Relaxed structures: amorphous Ta50Bi27Ti23 oxide

A learned potential made each cell by melting and quenching, and DFT then relaxed it at 0 K.

A cell of the glass, with its volume free (Bi8O66Ta16Ti7), relaxed in r2SCAN+rVV10:
97
Lattice="11.0996 0 0 0 11.0996 0 0 0 11.0996" pbc="T T T"
O 9.671 3.945 0.174
Ta 9.807 10.359 0.286
Ti 7.271 7.806 0.363
O 2.388 1.611 0.467
O 5.027 4.479 0.687
Ta 0.261 4.644 0.766
Ta 7.214 1.08 0.963
O 5.705 7.101 1.389
Bi 1.312 8.279 1.359
O 10.869 0.636 1.643
O 10.445 9.091 1.771
O 8.413 10.762 1.797
O 0.444 3.116 1.872
O 3.06 6.357 1.883
O 2.134 10.182 1.913
Ta 1.693 0.84 2.007
O 8.446 2.325 2.088
O 0.537 5.93 2.118
O 4.955 9.637 2.125
Ta 4.822 5.596 2.166
O 7.698 8.178 2.296
O 6.084 1.174 2.524
Ta 10.088 2.217 2.902
Ti 6.01 8.372 2.988
O 3.379 1.118 3.08
O 6.251 4.783 3.28
O 1.579 7.906 3.478
Bi 9.138 9.598 3.483
Ta 2.045 5.965 3.594
Ta 4.898 10.901 3.577
O 0.909 1.585 3.741
O 3.63 4.801 3.697
O 9.639 3.732 3.946
O 5.078 7.012 3.854
O 6.457 9.817 4.143
Bi 6.972 2.824 4.18
O 9.578 0.894 4.264
O 1.016 4.58 4.406
O 3.722 9.924 4.607
O 0.169 10.048 4.711
Bi 2.958 2.304 4.917
O 5.17 1.291 5.037
Ti 5.854 5.719 5.073
O 7.368 6.595 5.334
O 10.04 6.41 5.416
O 2.451 6.638 5.387
Ta 0.137 0.723 5.485
Bi 1.983 8.94 5.468
Ta 10.55 4.464 5.609
O 5.818 3.961 5.677
O 1.973 0.623 5.889
O 10.951 2.619 6.017
O 7.393 1.854 6.397
O 9.12 8.984 6.355
O 8.738 4.352 6.458
Ta 8.749 7.192 6.577
O 4.937 6.329 6.697
Bi 3.024 5.117 6.813
Ta 5.48 1.625 7.021
O 3.776 2.298 7.044
O 0.589 5.157 7.017
O 10.623 0.168 7.248
Ti 8 3.253 7.688
O 7.093 7.745 7.656
Bi 8.508 10.738 7.715
O 1.229 9.179 7.967
O 5.581 0.095 8.085
O 6.113 2.974 8.249
O 4.221 8.646 8.192
O 1.763 3.401 8.333
O 9.364 6.581 8.284
Ta 5.46 7.286 8.369
O 8.78 1.812 8.526
O 2.408 6.04 8.624
O 10.128 3.987 8.829
Ti 0.929 5.034 8.873
Ta 0.682 10.606 8.856
O 2.406 0.49 8.994
O 7.654 4.406 9.24
O 9.81 10.301 9.331
O 5.281 5.631 9.357
Ta 2.355 2.281 9.723
Ti 9.165 5.486 9.729
O 0.286 1.64 9.781
O 4.158 2.838 9.822
Bi 4.669 10.134 9.788
Ti 9.829 2.461 9.947
Ta 5.756 3.9 10.058
O 5.975 8.295 10.1
O 11.018 5.948 10.332
O 1.597 4.043 10.681
O 0.596 10.014 10.719
O 6.314 11.045 10.913
O 8.974 1.02 10.952
O 8.091 6.314 10.997
O 8.535 9.013 10.984
O 6.804 2.675 11.075

A cell of the glass, with its volume free (Bi9O70Ta17Ti7), relaxed in r2SCAN+rVV10:
103
Lattice="11.6095 0 0 0 11.6095 0 0 0 11.6095" pbc="T T T"
O 5.925 2.999 0.13
O 7.165 0.088 0.193
Ta 7.646 7.682 0.222
O 5.72 7.81 0.349
O 2.276 7.523 0.368
Bi 9.567 5.047 0.724
Ti 4.006 8.412 0.795
Ti 0.879 6.207 1.036
O 4.046 10.243 0.983
Ta 4.35 2.474 1.164
O 8.551 8.98 1.199
O 7.785 6.171 1.354
O 1.177 4.51 1.573
O 10.752 6.602 1.681
Bi 10.718 9.115 1.666
O 2.515 2.143 1.969
O 10.533 11.253 1.988
O 5.161 1.061 2.087
O 10.782 2.606 2.196
O 4.514 3.978 2.348
Bi 6.814 11.293 2.331
O 3.998 8.074 2.556
Ta 0.999 3.076 2.848
O 1.329 6.947 2.822
O 8.289 1.146 2.863
Bi 2.385 11.599 2.919
Ta 10.158 1.03 3.145
O 0.674 1.171 3.577
O 10.361 8.892 3.707
Ta 2.601 7.744 3.818
O 2.03 9.567 3.854
Ti 4.071 4.019 4.094
O 0.068 4.234 4.083
O 2.438 3.425 4.248
O 3.766 6.049 4.214
Bi 8.719 7.128 4.231
O 5.219 2.45 4.412
O 5.9 11.241 4.417
O 7.673 9.273 4.545
O 3.194 0.447 4.843
O 9.881 11.431 4.798
O 10.183 2.151 4.993
O 9.248 5.167 5.175
O 6.861 6.503 5.239
O 4.873 8.522 5.178
Ti 4.857 0.902 5.288
Ti 10.141 9.532 5.471
Ta 10.614 4.038 5.607
Ta 5.082 6.529 5.591
Ta 6.261 9.689 5.649
O 4.996 4.57 5.747
O 2.306 7.688 5.765
Bi 6.819 3.334 6.031
O 9.511 7.918 5.994
O 0.125 9.796 6.178
Bi 2.18 9.787 6.334
Ta 9.47 0.88 6.429
O 7.656 1.158 6.474
O 5.32 11.129 6.786
O 5.242 1.993 6.889
O 0.194 4.653 6.862
O 9.387 3.051 7.049
O 9.1 10.55 6.996
O 6.879 8.902 7.284
O 4.66 6.632 7.362
Bi 2.087 5.666 7.561
O 10.591 0.934 8.017
O 7.121 4.077 8.099
Ta 5.639 0.721 8.346
O 1.916 9.346 8.411
O 9.692 5.733 8.46
Ta 8.341 9.414 8.531
O 9.817 8.295 8.617
Ta 9.072 4.064 8.676
O 0.727 6.925 8.675
O 2.356 3.885 8.752
O 7.012 11.036 8.909
O 4.2 11.556 9.194
O 4.799 2.519 9.278
Bi 5.141 7.377 9.325
O 7.153 1.781 9.352
O 10.681 3.336 9.424
O 3.031 6.856 9.41
Ti 11.133 1.626 9.618
Ta 10.74 6.991 9.684
O 9.19 10.483 9.923
O 1.298 1.592 10.002
Ta 2.93 2.64 9.974
Ta 6.276 3.681 10.021
Ta 1.894 8.397 9.971
O 7.47 8.38 9.974
O 5.57 5.364 10.087
Ta 8.171 0.405 10.354
O 8.184 4.039 10.417
O 3.828 9.01 10.423
O 0.026 8.378 10.668
O 9.769 1.312 10.827
O 9.163 6.715 10.936
O 1.797 10.323 10.925
Ti 3.441 10.902 10.918
O 11.549 5.695 11.034
O 3.639 1.153 11.377
O 3.245 3.679 11.423

A cell of the glass, with its volume free (Bi9O67Ta15Ti8), relaxed in r2SCAN+rVV10:
99
Lattice="10.9979 0 0 0 10.9979 0 0 0 10.9979" pbc="T T T"
Ta 6.059 1.718 0.439
O 3.477 4.711 0.429
Ta 8.774 9.427 0.368
O 10.497 6.193 0.518
O 7.878 2.548 0.639
O 9.951 10.914 0.726
O 4.183 1.854 0.909
Ta 0.777 7.913 0.9
O 1.572 1.269 1.109
O 4.515 9.819 1.148
O 5.788 3.816 1.35
O 7.272 9.688 1.336
Ti 2.923 10.945 1.254
O 8.118 4.942 1.365
O 1.694 9.509 1.358
O 4.198 7.127 1.508
O 10.278 2.854 1.584
Ti 8.824 6.555 1.704
O 10.038 8.427 1.723
Ti 4.138 3.591 1.816
Ta 10.848 1.124 1.861
Ta 5.776 8.487 2.08
O 6.528 1.321 2.293
O 1.455 6.912 2.427
O 7.281 7.326 2.389
Ti 8.323 2.667 2.574
O 3.448 0.227 2.976
O 9.037 1.103 3.016
O 3.288 5.003 3.143
Ti 3.296 6.759 3.101
Bi 0.421 4.381 3.229
O 9.795 6.137 3.233
Ti 5.251 0.594 3.433
O 5.851 9.904 3.389
O 4.418 2.671 3.508
O 0.546 0.814 3.637
O 9.523 3.637 3.847
O 4.971 7.609 3.752
O 7.102 3.397 3.947
Bi 0.157 7.697 4.204
O 2.483 7.729 4.597
Bi 8.448 5.121 5
O 0.636 5.75 4.965
Bi 10.016 10.886 4.973
Bi 2.53 1.547 5.058
O 1.099 3.235 5.084
Ta 5.5 3.496 5.067
O 5.344 5.376 5.106
O 5.598 1.094 5.166
O 9.211 7.677 5.42
O 0.957 9.765 5.54
Ti 5.563 7.305 5.601
O 3.821 10.242 5.869
O 3.76 3.207 6.015
O 6.575 9.179 5.996
Bi 2.499 5.395 6.117
Ta 2.539 8.942 6.181
O 9.96 1.5 6.316
O 9.688 4.387 6.555
O 6.991 6.773 6.638
O 4.173 7.629 6.582
O 6.309 3.316 6.743
Ta 8.216 8.313 6.81
Ta 5.658 10.862 6.822
Ta 10.967 3.076 6.857
O 1.565 1.292 6.998
O 9.242 9.967 7.016
O 1.647 7.256 7.087
O 7.168 0.656 7.409
O 1.553 4.124 7.53
O 4.371 0.999 7.798
O 2.178 9.455 8.082
Bi 4.665 3.089 8.21
O 8.988 7.474 8.312
O 5.462 9.609 8.321
Bi 9.15 0.608 8.486
Ta 2.094 0.538 8.711
O 10.712 2.894 8.691
O 3.081 5.771 9.007
O 0.36 6.07 8.954
Ta 1.807 7.579 8.993
O 0.426 0.272 9.28
O 2.611 2.269 9.38
O 3.654 8.065 9.605
O 8.403 9.932 9.641
Bi 1.422 4.069 9.724
O 8.582 4.867 9.675
Ta 9.647 6.39 9.715
O 6.237 2.88 9.868
O 0.308 8.393 10.005
Ta 4.897 9.581 10.109
O 3.244 10.7 10.204
O 5.838 5.492 10.257
O 6.035 0.168 10.431
Ta 4.193 6.349 10.619
Ti 7.207 4.32 10.821
O 2.066 6.883 10.916
O 8.505 7.515 10.913
O 5.736 8.047 10.93

A cell of the glass, with its volume free (Bi9O70Ta17Ti7), relaxed in r2SCAN+rVV10:
103
Lattice="11.2741 0 0 0 11.2741 0 0 0 11.2741" pbc="T T T"
Ti 0.606 2.528 0.055
Ta 3.45 3.542 0.114
O 11.186 9.552 0.137
O 8.718 1.586 0.304
O 2.601 5.396 0.315
O 6.173 11.137 0.347
Ti 1.48 6.771 0.654
O 10.954 6.316 0.825
O 8.813 4.38 0.867
Bi 9.378 8.302 1.068
O 1.987 3.008 1.268
O 4.803 3.899 1.33
Bi 6.593 5.563 1.534
Bi 1.192 10.635 1.519
O 4.115 10.449 1.678
O 10.904 2.666 1.806
O 2.118 8.084 1.826
Ta 8.858 2.77 1.85
O 4.713 6.621 1.897
Ta 4.109 8.337 1.864
O 8.215 10.719 1.853
O 7.04 2.804 2.24
Ta 6.303 10.681 2.338
O 6.001 8.847 2.411
O 8.357 6.675 2.562
O 10.756 10.392 2.777
O 5.422 0.794 3.167
O 1.794 1.245 3.256
Ti 0.941 2.781 3.275
O 9.07 1.533 3.463
Bi 5.268 3.006 3.473
O 9.265 4.021 3.475
O 6.546 5.028 3.718
Ta 9.334 10.947 3.83
O 3.766 8.673 3.865
O 1.935 4.133 3.966
Ti 8.938 5.789 4.025
O 7.358 10.43 4.191
O 10.648 6.362 4.312
O 9.337 8.941 4.344
Bi 3.266 0.039 4.596
Bi 0.181 8.257 4.784
O 11.141 2.583 4.896
Ti 8.955 2.859 5.13
O 4.866 6.403 5.337
O 7.798 6.963 5.266
O 10.182 0.107 5.429
O 4.342 1.666 5.356
O 7.34 2.019 5.37
O 2.138 7.062 5.381
Ta 7.652 8.888 5.426
Ta 3.82 7.943 5.604
O 8.341 4.553 5.663
Ta 6.441 5.397 5.698
O 1.585 0.405 5.916
Bi 1.356 4.998 5.865
O 5.839 8.753 5.9
O 5.62 3.763 5.965
O 3.577 9.814 6.303
Ta 0.159 1.359 6.537
Ta 5.832 1.868 6.672
O 11.012 7.822 6.763
O 9.614 2.365 6.87
O 3.168 4.472 6.874
O 8.409 9.675 6.889
O 5.949 11.252 6.881
O 1.219 2.777 7.352
O 6.48 5.853 7.586
O 4.219 7.938 7.724
Ta 5.098 9.75 7.71
O 4.207 1.995 7.919
O 1.836 6.421 8.02
O 6.857 2.448 8.158
Ta 2.936 3.246 8.249
O 11.209 0.543 8.352
Ta 0.538 7.612 8.46
O 8.515 7.563 8.475
O 1.505 9.366 8.564
O 6.525 9.071 8.723
Ti 8.42 9.376 8.771
Bi 8.796 2.312 8.892
O 10.33 9.286 9.068
Ta 7.365 6.278 9.18
O 4.461 10.711 9.195
O 8.245 0.109 9.315
O 8.418 4.711 9.43
O 10.702 6.31 9.351
O 3.966 4.255 9.626
Bi 3.797 6.866 9.637
Ta 0.447 10.482 9.647
O 1.957 2.801 9.995
O 5.904 6.399 10.338
O 10.75 3.662 10.448
O 1.548 7.563 10.374
O 2.271 10.687 10.695
Ta 9.875 5.344 10.753
O 8.313 9.407 10.815
O 8.483 6.746 11.024
Ta 4.101 10.994 11.031
O 0.251 0.763 11.14
Ti 7.964 11.212 11.131
O 4.022 1.585 11.206
O 4.2 8.649 11.207
